Relaxed surfaces of Mn4Si2B (I4/mmm)

Miller indices refer to the conventional cell with roughly a = 3.9 Å, c = 12.2 Å. A slab's termination, or an adsorbate's site, needn't be the most stable one. Unless it was free, the lattice is the bulk crystal's, which may come from another functional.

A (001) slab (2 B, 8 Mn and 4 Si atoms), relaxed in r2SCAN:
14
Lattice="3.8776 0 0 0 3.8776 0 0 0 24.8303" pbc="T T F"
Mn 1.939 1.939 7.223
Si 0 0 7.501
Mn 1.939 0 9.287
Mn 0 1.939 9.287
B 1.939 1.939 9.352
Si 0 0 10.929
Mn 1.939 1.939 11.473
Mn 0 0 13.357
Si 1.939 1.939 13.901
B 0 0 15.475
Mn 1.939 0 15.546
Mn 0 1.939 15.546
Si 1.939 1.939 17.33
Mn 0 0 17.605

A (101) slab (12 B, 48 Mn and 24 Si atoms), relaxed in r2SCAN:
84
Lattice="7.7553 0 0 0 13.0725 0 0 0 25.3894" pbc="T T F"
Mn 0.018 0.474 7.519
Mn 1.914 7.007 7.518
Si 2.647 0.678 7.807
Si 5.136 0.677 7.806
Si 4.55 7.214 7.807
Si 7.041 7.214 7.807
B 5.801 5.7 8.649
B 3.887 12.235 8.649
Mn 1.926 2.914 8.816
Mn 5.823 2.948 8.774
B 1.933 5.318 8.774
Mn 0.005 9.451 8.815
Mn 3.866 9.488 8.772
B -0.001 11.857 8.775
Mn 0.001 5.264 9.101
Mn 3.851 5.296 9.144
Mn 1.931 11.801 9.101
Mn 5.837 11.832 9.144
Mn 3.889 0.864 10.112
Mn 5.799 7.4 10.113
Mn 7.74 0.781 10.207
Mn 1.949 7.317 10.206
Si 3.892 3.213 10.483
Si 7.73 3.181 10.463
Si 1.957 9.717 10.463
Si 5.796 9.75 10.482
Mn 5.82 4.809 10.733
Mn 3.868 11.346 10.734
Mn 1.918 4.764 10.819
Mn 0.015 11.301 10.819
Si 3.897 6.325 11.426
Si 7.727 6.331 11.4
Si 1.962 12.867 11.401
Si 5.791 12.861 11.426
Mn 1.939 2.187 12.059
Mn 5.809 2.176 12.093
Mn 3.879 8.713 12.092
Mn 7.749 8.723 12.059
B 1.93 4.224 12.736
Mn 3.869 4.234 12.704
B 5.808 4.248 12.653
Mn 7.747 4.237 12.685
B 0.002 10.76 12.736
Mn 1.941 10.774 12.685
B 3.88 10.784 12.653
Mn 5.819 10.771 12.704
Mn 1.931 6.295 13.297
Mn 5.817 6.285 13.33
Mn 0.001 12.831 13.297
Mn 3.871 12.821 13.331
Si 0.019 2.147 13.964
Si 3.849 2.141 13.989
Si 1.913 8.683 13.964
Si 5.839 8.677 13.988
Mn 5.796 3.707 14.571
Mn 3.892 10.243 14.571
Mn 1.942 3.662 14.656
Mn 7.745 10.198 14.656
Si 0.015 5.258 14.907
Si 3.853 5.291 14.926
Si 1.918 11.794 14.907
Si 5.835 11.827 14.927
Mn 5.826 1.155 15.183
Mn 3.862 7.691 15.182
Mn 1.921 1.071 15.277
Mn 0.012 7.608 15.278
Mn 7.729 3.176 16.245
Mn 1.959 9.712 16.245
Mn 3.879 3.208 16.288
Mn 5.809 9.744 16.289
B 5.81 3.154 16.616
Mn 1.945 5.523 16.616
Mn 5.804 5.558 16.574
B 3.877 9.687 16.615
Mn 3.883 12.093 16.574
Mn 7.744 12.056 16.617
B 1.923 2.772 16.74
B 0.009 9.309 16.74
Si 0.673 1.258 17.582
Si 3.164 1.258 17.582
Si 1.259 7.795 17.584
Si 6.524 7.794 17.583
Mn 5.791 1.465 17.871
Mn 3.896 7.998 17.871

A (102) slab (8 B, 32 Mn and 16 Si atoms), relaxed in r2SCAN:
56
Lattice="3.8776 0 0 0 14.6969 0 0 0 27.5536" pbc="T T F"
Si 1.939 10.758 7.881
Mn 0 7.301 8.362
Mn 0 13.59 8.531
B 1.939 8.863 8.57
Si 0 3.897 8.738
B 0 11.582 8.94
Mn 0 9.626 9.345
Si 1.939 0.059 9.378
Mn 0 1.519 9.364
Mn 1.939 5.348 9.362
Mn 1.939 12.314 9.742
Mn 1.939 2.683 10.097
Mn 1.939 7.78 10.239
Si 0 6.482 10.738
Si 1.939 10.004 10.833
B 1.939 4.454 11.215
Mn 0 11.532 11.194
Mn 0 14.189 11.187
Mn 0 4.133 11.27
Si 0 1.79 11.937
Mn 0 8.672 12.067
Si 1.939 12.885 12.171
Mn 1.939 6.111 12.493
Mn 1.939 3.234 12.84
B 0 10.645 12.997
Mn 1.939 10.587 13.175
Mn 1.939 0.339 13.469
Si 0 4.688 13.702
Si 1.939 8.155 13.834
Mn 0 12.504 14.067
Mn 0 2.256 14.361
B 1.939 2.198 14.54
Mn 0 9.608 14.697
Mn 0 6.732 15.042
Si 0 14.655 15.365
Mn 1.939 4.17 15.469
Si 1.939 11.053 15.599
Mn 1.939 1.311 16.342
B 0 8.388 16.321
Mn 1.939 8.709 16.266
Mn 1.939 13.35 16.35
Si 0 2.839 16.704
Si 1.939 6.361 16.798
Mn 0 5.063 17.297
Mn 0 10.159 17.439
Mn 0 0.528 17.795
Mn 1.939 3.217 18.192
Mn 0 7.494 18.174
Mn 1.939 11.323 18.174
Si 0 12.783 18.16
B 1.939 1.26 18.597
Si 1.939 8.945 18.799
B 0 3.98 18.966
Mn 1.939 13.949 19.007
Mn 1.939 5.541 19.174
Si 0 2.084 19.656

A (110) slab (8 B, 32 Mn and 16 Si atoms), relaxed in r2SCAN with the first 24 atoms held:
56
Lattice="5.4838 0 0 0 12.4841 0 0 0 25.2476" pbc="T T F"
B 0 0 11.253
Si 2.742 1.654 11.253
Mn 0 2.154 11.253
Mn 2.742 4.088 11.253
Si 0 4.588 11.253
B 2.742 6.242 11.253
Si 0 7.896 11.253
Mn 2.742 8.396 11.253
Mn 0 10.33 11.253
Si 2.742 10.83 11.253
Mn 1.371 0 12.624
Mn 4.113 0 12.624
Mn 1.371 6.242 12.624
Mn 4.113 6.242 12.624
B 2.742 0 13.995
Si 0 1.654 13.995
Mn 2.742 2.154 13.995
Mn 0 4.088 13.995
Si 2.742 4.588 13.995
B 0 6.242 13.995
Si 2.742 7.896 13.995
Mn 0 8.396 13.995
Mn 2.742 10.33 13.995
Si 0 10.83 13.995
Mn 0.934 0 7.325
Mn 1.808 6.242 7.324
B 2.748 0 8.195
B 5.477 6.242 8.195
Si 5.453 1.754 8.696
Mn 2.634 2.069 8.67
Mn 0.108 4.173 8.67
Si 2.773 4.488 8.696
Si 2.773 7.996 8.696
Mn 0.108 8.311 8.67
Mn 2.634 10.415 8.67
Si 5.453 10.73 8.696
Mn 4.118 0 9.749
Mn 4.108 6.242 9.749
Mn 1.451 0 9.939
Mn 1.291 6.242 9.939
Mn 4.193 0 15.309
Mn 4.033 6.242 15.309
Mn 1.376 0 15.499
Mn 1.366 6.242 15.499
Si 2.711 1.754 16.552
Mn 5.375 2.069 16.577
Mn 2.85 4.173 16.577
Si 0.031 4.488 16.552
Si 0.031 7.996 16.552
Mn 2.85 8.311 16.577
Mn 5.375 10.415 16.577
Si 2.711 10.73 16.552
B 0.007 0 17.053
B 2.735 6.242 17.053
Mn 3.676 0 17.923
Mn 4.55 6.242 17.923
